Relaxed point defects in Mg3HgTe4 (P-43m)

Each is one defect in a periodic cell, named by the atoms that it adds and removes. Nearby atoms may have rearranged, and its site needn't be the most stable one. Unless it was free, the lattice is the bulk crystal's, which may come from another functional.

One Te vacancy (Hg6Mg18Te23, charge +2), relaxed in r2SCAN+rVV10:
47
Lattice="6.4053 -6.4053 6.4053 6.4053 -6.4053 -6.4053 6.4053 12.8105 0" pbc="T T T"
Te 11.278 4.898 -4.937
Mg 12.792 3.199 -3.304
Mg 9.562 6.392 -3.274
Mg 9.585 0.171 -3.242
Mg 6.405 3.183 -3.206
Hg 9.591 3.259 -3.227
Hg 9.982 -2.828 -2.863
Mg 10.051 -6.763 -2.806
Mg 6.058 -2.759 -2.791
Te 11.309 1.565 -1.559
Te 14.328 4.869 -1.565
Te 11.267 7.92 -1.567
Te 11.399 -4.815 -1.464
Te 14.332 -1.545 -1.541
Te 4.835 1.49 -1.526
Te 7.898 4.902 -1.534
Te 8.009 -1.421 -1.436
Mg 3.629 3.642 -0.326
Mg 16.019 -3.218 -0.029
Mg 15.947 3.112 -0.017
Mg 9.62 3.232 -0.039
Mg 9.521 9.545 -0.021
Mg 9.567 -3.27 0.099
Te 7.953 1.486 1.436
Te 11.235 -7.946 1.498
Te 7.847 -4.978 1.457
Te 14.293 -4.875 1.479
Te 4.872 -1.592 1.492
Te 11.265 -1.561 1.527
Te 14.239 1.463 1.475
Te 11.307 4.868 1.497
Te 7.877 7.845 1.47
Te 4.996 5.002 1.588
Hg 9.531 -3.279 3.109
Mg 6.57 3.16 3.127
Mg 9.509 -6.445 3.182
Mg 6.369 -3.313 3.175
Mg 9.573 -0.016 3.175
Hg 15.853 3.143 3.154
Hg 9.646 3.172 3.18
Mg 12.757 3.157 3.199
Mg 9.602 6.343 3.168
Hg 9.538 9.448 3.164
Te 7.879 -1.571 4.87
Te 11.269 1.457 4.884
Te 14.27 4.86 4.891
Te 11.266 7.873 4.884

One Hg vacancy (Hg5Mg18Te24, charge -2), relaxed in r2SCAN+rVV10:
47
Lattice="6.4053 -6.4053 6.4053 6.4053 -6.4053 -6.4053 6.4053 12.8105 0" pbc="T T T"
Te 7.893 -4.917 -4.93
Te 11.283 4.852 -4.881
Hg 9.609 -9.518 -3.213
Mg 9.607 -6.178 -3.203
Hg 3.286 -3.2 -3.194
Mg 6.639 -3.202 -3.203
Mg 12.581 -3.195 -3.202
Mg 9.614 -0.226 -3.203
Hg 9.607 3.121 -3.21
Mg 12.813 3.204 -3.164
Mg 9.643 6.392 -3.185
Te 7.925 -7.89 -1.518
Te 4.929 -4.885 -1.523
Te 11.327 -4.916 -1.48
Te 1.55 -1.535 -1.544
Te 7.89 -1.48 -1.478
Te 14.285 -1.512 -1.516
Te 4.877 1.528 -1.509
Te 11.295 1.487 -1.523
Te 7.94 4.854 -1.543
Mg 9.61 -3.199 -0.198
Mg 9.614 -9.567 -0.002
Mg 3.255 -3.194 0.001
Mg 15.962 -3.209 0.003
Mg 9.604 3.16 -0.003
Mg 3.204 3.204 0.187
Te 11.324 -7.942 1.534
Te 7.951 -4.858 1.512
Te 14.339 -4.926 1.534
Te 4.881 -1.479 1.53
Te 11.272 -1.544 1.517
Te 7.891 1.542 1.533
Te 14.361 1.528 1.534
Te 4.923 4.921 1.471
Te 11.261 4.878 1.528
Te 7.936 7.962 1.522
Mg 9.637 -6.388 3.178
Mg 6.423 -3.169 3.179
Hg 9.607 -3.2 3.246
Mg 12.796 -3.235 3.181
Mg 9.576 -0.016 3.178
Hg 9.519 3.209 3.21
Mg 12.81 3.206 3.195
Mg 9.573 6.419 3.217
Te 4.867 -4.854 4.855
Te 7.933 -1.526 4.898
Te 11.257 1.541 4.855
